Relaxed structures: Fm-3m NdTe(100) on P63/mmc WS2(0001)

5 cells of NdTe(100) on 12 of WS2(0001), with [001] along [11-20]; the film is strained by +3.9% and −0.1% in the plane and −0.2% along its normal. The learned potential PET-MAD placed the film on the substrate, for up to three pairs of terminations. DFT then relaxed up to 6 Å on each side of the interface, with the rest of the substrate held and the rest of the film rigid, and the same atoms of each slab alone.

The interface (20 Nd, 96 S, 20 Te and 48 W atoms), relaxed in r2SCAN+rVV10:
184
Lattice="6.3348 0 0 -3.1674 16.4583 0 0 0 48" pbc="T T F"
S 1.585 0.913 6.642
S 4.752 0.913 6.642
S 0.001 3.656 6.642
S 3.169 3.656 6.642
S 1.585 6.399 6.642
S 4.752 6.399 6.642
S 0.001 9.143 6.642
S 3.169 9.143 6.642
S -1.583 11.886 6.642
S 1.585 11.886 6.642
S 0.001 14.629 6.642
S 3.169 14.629 6.642
W 0 1.827 8.203
W 3.167 1.827 8.203
W 1.583 4.57 8.203
W 4.751 4.57 8.203
W 0 7.314 8.203
W 3.167 7.314 8.203
W -1.584 10.056 8.203
W 1.583 10.056 8.203
W 0 12.8 8.203
W 3.167 12.8 8.203
W -1.584 15.543 8.203
W 1.583 15.543 8.203
S 1.584 0.914 9.766
S 4.751 0.914 9.766
S 0 3.657 9.766
S 3.167 3.657 9.766
S 1.584 6.4 9.766
S 4.751 6.4 9.766
S 0 9.143 9.766
S 3.168 9.143 9.766
S -1.584 11.886 9.766
S 1.584 11.886 9.766
S 0 14.63 9.766
S 3.168 14.63 9.766
S 0 1.829 12.818
S 3.167 1.829 12.818
S 1.584 4.572 12.818
S 4.751 4.572 12.818
S 0 7.315 12.818
S 3.167 7.315 12.818
S -1.584 10.058 12.818
S 1.584 10.058 12.818
S 0 12.801 12.818
S 3.167 12.801 12.818
S -1.584 15.544 12.818
S 1.584 15.544 12.818
W 1.584 0.914 14.38
W 4.751 0.914 14.38
W 0 3.657 14.38
W 3.167 3.657 14.38
W 1.584 6.401 14.38
W 4.751 6.401 14.38
W 0 9.143 14.38
W 3.167 9.143 14.38
W -1.584 11.887 14.38
W 1.584 11.887 14.38
W 0 14.63 14.38
W 3.167 14.63 14.38
S 0 1.829 15.942
S 3.167 1.829 15.942
S 1.584 4.572 15.942
S 4.751 4.572 15.942
S 0 7.315 15.942
S 3.167 7.315 15.942
S -1.584 10.058 15.942
S 1.584 10.058 15.942
S 0 12.801 15.942
S 3.167 12.801 15.942
S -1.584 15.544 15.942
S 1.584 15.544 15.942
S 1.584 0.914 19.028
S 4.751 0.914 19.028
S 0 3.657 19.028
S 3.167 3.657 19.028
S 1.584 6.401 19.028
S 4.751 6.401 19.028
S 0 9.143 19.028
S 3.167 9.143 19.028
S -1.584 11.887 19.028
S 1.584 11.887 19.028
S 0 14.63 19.028
S 3.167 14.63 19.028
W 0 1.829 20.59
W 3.167 1.829 20.59
W 1.584 4.572 20.59
W 4.751 4.572 20.59
W 0 7.315 20.59
W 3.167 7.315 20.59
W -1.584 10.058 20.59
W 1.584 10.058 20.59
W 0 12.801 20.59
W 3.167 12.801 20.59
W -1.584 15.544 20.59
W 1.584 15.544 20.59
S 1.584 0.914 22.152
S 4.751 0.914 22.152
S 0 3.657 22.152
S 3.167 3.657 22.152
S 1.584 6.401 22.152
S 4.751 6.401 22.152
S 0 9.143 22.152
S 3.167 9.143 22.152
S -1.584 11.887 22.152
S 1.584 11.887 22.152
S 0 14.63 22.152
S 3.167 14.63 22.152
S -0.014 1.806 25.203
S 3.171 1.806 25.202
S 1.578 4.562 25.24
S 4.745 4.579 25.245
S 0.018 12.752 25.233
S 3.139 12.752 25.234
S -1.589 15.494 25.194
S 1.578 15.557 25.204
S 0.007 7.292 25.3
S 3.149 7.292 25.301
S -1.589 10.006 25.276
S 1.578 10.009 25.298
W 1.579 0.89 26.748
W 4.745 0.914 26.796
W -0.001 3.612 26.787
W 3.157 3.611 26.787
W 4.746 6.385 26.839
W 1.578 11.84 26.848
W -1.589 11.872 26.781
W 0.028 14.61 26.765
W 3.128 14.61 26.765
W 1.577 6.349 26.869
W -0.006 9.116 26.873
W 3.162 9.117 26.873
S -1.589 15.51 28.264
S 0.048 1.798 28.376
S 3.108 1.797 28.377
S 1.578 4.457 28.387
S 4.745 4.529 28.386
S -1.589 10.109 28.409
S -0.033 12.805 28.378
S 3.189 12.804 28.378
S 1.578 15.542 28.403
S -0.005 7.267 28.46
S 3.16 7.266 28.459
S 1.578 10.023 28.476
Nd 4.74 5.928 30.913
Nd -1.593 12.233 30.855
Nd 1.573 2.533 31.114
Te 4.74 2.597 31.496
Te 1.572 5.871 31.546
Nd 1.569 9.229 31.513
Te 1.573 12.436 31.528
Te -1.598 15.677 31.495
Nd 1.57 15.706 31.526
Te -1.599 9.074 31.565
Te -1.598 12.389 34.449
Te 1.568 2.523 34.481
Te 4.733 5.801 34.469
Nd 4.735 2.495 34.632
Nd 1.569 12.43 34.64
Nd -1.599 15.69 34.612
Nd 1.566 5.818 34.659
Nd -1.598 9.079 34.663
Te 1.569 9.111 34.658
Te 1.569 15.691 34.668
Te 4.737 2.514 37.716
Te 1.569 5.806 37.716
Te -1.598 9.098 37.716
Te 1.569 12.389 37.716
Te -1.598 15.681 37.716
Nd 1.568 2.515 37.874
Nd 4.735 5.806 37.874
Nd 1.568 9.098 37.874
Nd -1.599 12.39 37.874
Nd 1.568 15.681 37.874
Nd 4.733 2.52 40.792
Nd 1.566 5.811 40.792
Nd -1.602 9.103 40.792
Nd 1.566 12.395 40.792
Nd -1.602 15.686 40.792
Te 1.567 2.519 41.216
Te 4.734 5.811 41.216
Te 1.567 9.102 41.216
Te -1.6 12.394 41.216
Te 1.567 15.686 41.216

The strained slab of Fm-3m NdTe(100) alone (20 Nd and 20 Te atoms), relaxed in r2SCAN+rVV10:
40
Lattice="6.3348 0 0 -3.1674 16.4583 0 0 0 24" pbc="T T F"
Te 4.727 2.484 7.047
Te 1.559 5.775 7.047
Te -1.608 9.067 7.047
Te 1.559 12.359 7.047
Te -1.608 15.65 7.047
Nd 1.559 2.484 7.517
Nd 4.727 5.775 7.517
Nd 1.559 9.067 7.517
Nd -1.608 12.359 7.517
Nd 1.559 15.65 7.517
Nd 4.727 2.484 10.275
Nd 1.56 5.776 10.275
Nd -1.607 9.067 10.275
Nd 1.56 12.359 10.275
Nd -1.608 15.651 10.275
Te 1.56 2.484 10.556
Te 4.727 5.776 10.556
Te 1.56 9.067 10.556
Te -1.607 12.359 10.556
Te 1.56 15.651 10.556
Te 4.726 2.486 13.542
Te 1.559 5.778 13.542
Te -1.609 9.07 13.542
Te 1.559 12.361 13.542
Te -1.609 15.653 13.542
Nd 1.558 2.487 13.7
Nd 4.725 5.778 13.7
Nd 1.558 9.07 13.7
Nd -1.61 12.362 13.7
Nd 1.558 15.653 13.7
Nd 4.723 2.492 16.618
Nd 1.555 5.783 16.618
Nd -1.612 9.075 16.618
Nd 1.555 12.367 16.618
Nd -1.612 15.658 16.618
Te 1.556 2.491 17.042
Te 4.724 5.783 17.042
Te 1.556 9.074 17.042
Te -1.611 12.366 17.042
Te 1.556 15.658 17.042
